Relaxed surfaces of Sc5Rh4Ge10 (P4/mbm)

Miller indices refer to the conventional cell with roughly a = 12.7 Å, c = 4.2 Å. A slab's termination, or an adsorbate's site, needn't be the most stable one. Unless it was free, the lattice is the bulk crystal's, which may come from another functional.

A (110) slab (20 Ge, 8 Rh and 10 Sc atoms), relaxed in r2SCAN:
38
Lattice="4.1233 0 0 0 18.0051 0 0 0 23.9026" pbc="T T F"
Ge 0 15.209 7.138
Sc 0 17.917 7.841
Ge 0 13.227 8.436
Ge 2.062 1.663 8.505
Ge 2.062 16.349 8.711
Ge 2.062 7.516 8.897
Ge 2.062 10.101 8.933
Sc 2.062 4.56 8.978
Rh 0 2.248 9.555
Rh 0 6.516 9.689
Rh 0 11.146 9.734
Rh 0 15.726 9.81
Sc 2.062 13.45 10.282
Ge 0 8.748 10.642
Ge 0 0.144 10.723
Ge 0 4.352 10.749
Sc 2.062 2.328 11.951
Sc 2.062 6.47 11.951
Sc 2.062 10.351 11.951
Ge 0 12.177 11.951
Ge 0 14.625 11.951
Sc 2.062 16.46 11.951
Ge 0 0.144 13.179
Ge 0 4.352 13.153
Ge 0 8.748 13.26
Sc 2.062 13.45 13.621
Rh 0 15.726 14.093
Rh 0 6.516 14.214
Rh 0 11.146 14.169
Rh 0 2.248 14.347
Sc 2.062 4.56 14.925
Ge 2.062 7.516 15.005
Ge 2.062 10.101 14.97
Ge 2.062 16.349 15.191
Ge 2.062 1.663 15.398
Ge 0 13.227 15.466
Sc 0 17.917 16.062
Ge 0 15.209 16.765

A (110) slab with H added as an adsorbate (40 Ge, 1 H, 16 Rh and 20 Sc atoms), relaxed in r2SCAN with the first 44 atoms held:
77
Lattice="8.2465 0 0 0 18.0051 0 0 0 23.9026" pbc="T T F"
Ge 0 15.209 5.888
Ge 4.123 15.209 5.888
Sc 0 17.917 6.591
Sc 4.123 17.917 6.591
Ge 0 13.227 7.186
Ge 4.123 13.227 7.186
Ge 2.062 1.663 7.255
Ge 6.185 1.663 7.255
Ge 2.062 16.349 7.461
Ge 6.185 16.349 7.461
Ge 2.062 7.516 7.647
Ge 6.185 7.516 7.647
Sc 2.062 4.56 7.728
Sc 6.185 4.56 7.728
Ge 2.062 10.101 7.683
Ge 6.185 10.101 7.683
Rh 0 2.248 8.305
Rh 4.123 2.248 8.305
Rh 0 6.516 8.439
Rh 4.123 6.516 8.439
Rh 0 11.146 8.484
Rh 4.123 11.146 8.484
Rh 0 15.726 8.56
Rh 4.123 15.726 8.56
Sc 2.062 13.45 9.032
Sc 6.185 13.45 9.032
Ge 0 8.748 9.392
Ge 4.123 8.748 9.392
Ge 0 0.144 9.473
Ge 4.123 0.144 9.473
Ge 0 4.352 9.499
Ge 4.123 4.352 9.499
Sc 2.062 2.328 10.701
Sc 6.185 2.328 10.701
Sc 2.062 6.47 10.701
Sc 6.185 6.47 10.701
Sc 2.062 10.351 10.701
Sc 6.185 10.351 10.701
Ge 0 12.177 10.701
Ge 4.123 12.177 10.701
Ge 0 14.625 10.701
Ge 4.123 14.625 10.701
Sc 2.062 16.46 10.701
Sc 6.185 16.46 10.701
Ge 0 0.148 11.923
Ge 4.123 0.147 11.925
Ge 0 4.383 11.871
Ge 4.123 4.368 11.919
Ge 0 8.704 11.995
Ge 4.123 8.77 12.019
Sc 2.061 13.462 12.374
Sc 6.185 13.462 12.374
Rh 0 15.733 12.84
Rh 4.123 15.735 12.842
Rh 0 11.128 12.913
Rh 4.123 11.176 12.923
Rh 4.123 6.526 12.99
Rh 0 2.263 13.067
Rh 4.123 2.251 13.083
Rh 0 6.507 13.12
Sc 2.02 4.597 13.684
Sc 6.227 4.597 13.684
Ge 2.117 7.591 13.742
Ge 6.13 7.591 13.742
Ge 2.07 10.141 13.725
Ge 6.177 10.141 13.725
Ge 2.062 16.369 13.936
Ge 6.185 16.369 13.936
Ge 2.059 1.69 14.126
Ge 6.188 1.69 14.126
Ge 0 13.219 14.211
Ge 4.123 13.254 14.221
H 0 5.514 14.476
Sc 0 17.938 14.796
Sc 4.123 17.939 14.803
Ge 0 15.21 15.502
Ge 4.123 15.236 15.519

A (110) slab with H added as an adsorbate (40 Ge, 1 H, 16 Rh and 20 Sc atoms), relaxed in r2SCAN with the first 44 atoms held:
77
Lattice="8.2465 0 0 0 18.0051 0 0 0 23.9026" pbc="T T F"
Ge 0 15.209 5.888
Ge 4.123 15.209 5.888
Sc 0 17.917 6.591
Sc 4.123 17.917 6.591
Ge 0 13.227 7.186
Ge 4.123 13.227 7.186
Ge 2.062 1.663 7.255
Ge 6.185 1.663 7.255
Ge 2.062 16.349 7.461
Ge 6.185 16.349 7.461
Ge 2.062 7.516 7.647
Ge 6.185 7.516 7.647
Sc 2.062 4.56 7.728
Sc 6.185 4.56 7.728
Ge 2.062 10.101 7.683
Ge 6.185 10.101 7.683
Rh 0 2.248 8.305
Rh 4.123 2.248 8.305
Rh 0 6.516 8.439
Rh 4.123 6.516 8.439
Rh 0 11.146 8.484
Rh 4.123 11.146 8.484
Rh 0 15.726 8.56
Rh 4.123 15.726 8.56
Sc 2.062 13.45 9.032
Sc 6.185 13.45 9.032
Ge 0 8.748 9.392
Ge 4.123 8.748 9.392
Ge 0 0.144 9.473
Ge 4.123 0.144 9.473
Ge 0 4.352 9.499
Ge 4.123 4.352 9.499
Sc 2.062 2.328 10.701
Sc 6.185 2.328 10.701
Sc 2.062 6.47 10.701
Sc 6.185 6.47 10.701
Sc 2.062 10.351 10.701
Sc 6.185 10.351 10.701
Ge 0 12.177 10.701
Ge 4.123 12.177 10.701
Ge 0 14.625 10.701
Ge 4.123 14.625 10.701
Sc 2.062 16.46 10.701
Sc 6.185 16.46 10.701
Ge 0.004 0.138 11.926
Ge 4.116 0.137 11.926
Ge 0.01 4.352 11.9
Ge 4.116 4.35 11.904
Ge 0.001 8.757 12.018
Ge 4.122 8.754 12.017
Sc 2.063 13.422 12.296
Sc 6.189 13.438 12.406
Rh 4.127 11.161 12.924
Rh 8.238 11.162 12.924
Rh 0.043 15.705 12.864
Rh 4.082 15.707 12.863
Rh 0.001 6.521 12.962
Rh 4.128 6.518 12.965
Rh 4.129 2.237 13.099
Rh 8.244 2.24 13.099
Sc 2.055 4.562 13.672
Sc 6.194 4.621 13.662
Ge 6.187 7.547 13.734
Ge 2.06 10.081 13.697
Ge 6.183 10.128 13.727
Ge 2.064 7.512 13.76
Ge 6.186 16.248 13.973
Ge 2.062 16.451 13.976
Ge 2.063 1.627 14.102
Ge 6.186 1.778 14.222
Ge 0.17 13.258 14.223
Ge 3.966 13.254 14.22
H 2.052 13.33 14.31
Sc 4.218 17.946 14.803
Sc 8.155 17.951 14.805
Ge 4.21 15.253 15.542
Ge 8.168 15.259 15.544

A (110) slab (40 Ge, 16 Rh and 20 Sc atoms), relaxed in r2SCAN with the first 44 atoms held:
76
Lattice="8.2465 0 0 0 18.0051 0 0 0 23.9026" pbc="T T F"
Ge 0 15.209 5.888
Ge 4.123 15.209 5.888
Sc 0 17.917 6.591
Sc 4.123 17.917 6.591
Ge 0 13.227 7.186
Ge 4.123 13.227 7.186
Ge 2.062 1.663 7.255
Ge 6.185 1.663 7.255
Ge 2.062 16.349 7.461
Ge 6.185 16.349 7.461
Ge 2.062 7.516 7.647
Ge 6.185 7.516 7.647
Sc 2.062 4.56 7.728
Sc 6.185 4.56 7.728
Ge 2.062 10.101 7.683
Ge 6.185 10.101 7.683
Rh 0 2.248 8.305
Rh 4.123 2.248 8.305
Rh 0 6.516 8.439
Rh 4.123 6.516 8.439
Rh 0 11.146 8.484
Rh 4.123 11.146 8.484
Rh 0 15.726 8.56
Rh 4.123 15.726 8.56
Sc 2.062 13.45 9.032
Sc 6.185 13.45 9.032
Ge 0 8.748 9.392
Ge 4.123 8.748 9.392
Ge 0 0.144 9.473
Ge 4.123 0.144 9.473
Ge 0 4.352 9.499
Ge 4.123 4.352 9.499
Sc 2.062 2.328 10.701
Sc 6.185 2.328 10.701
Sc 2.062 6.47 10.701
Sc 6.185 6.47 10.701
Sc 2.062 10.351 10.701
Sc 6.185 10.351 10.701
Ge 0 12.177 10.701
Ge 4.123 12.177 10.701
Ge 0 14.625 10.701
Ge 4.123 14.625 10.701
Sc 2.062 16.46 10.701
Sc 6.185 16.46 10.701
Ge 0 0.142 11.929
Ge 4.123 0.142 11.928
Ge 0 4.354 11.903
Ge 4.123 4.353 11.903
Ge 0 8.748 12.011
Ge 4.123 8.748 12.01
Sc 2.061 13.459 12.375
Sc 6.185 13.459 12.375
Rh 0 15.727 12.843
Rh 4.123 15.728 12.843
Rh 0 11.147 12.919
Rh 4.123 11.147 12.918
Rh 0 6.518 12.968
Rh 4.123 6.517 12.967
Rh 0 2.245 13.094
Rh 4.123 2.245 13.094
Sc 2.062 4.563 13.672
Sc 6.185 4.563 13.672
Ge 2.062 10.088 13.719
Ge 6.185 10.088 13.719
Ge 2.062 7.504 13.757
Ge 6.185 7.504 13.757
Ge 2.062 16.358 13.941
Ge 6.185 16.358 13.941
Ge 2.061 1.666 14.141
Ge 6.185 1.666 14.141
Ge 0 13.224 14.22
Ge 4.123 13.224 14.219
Sc 0 17.922 14.812
Sc 4.123 17.922 14.811
Ge 0 15.211 15.512
Ge 4.123 15.211 15.513
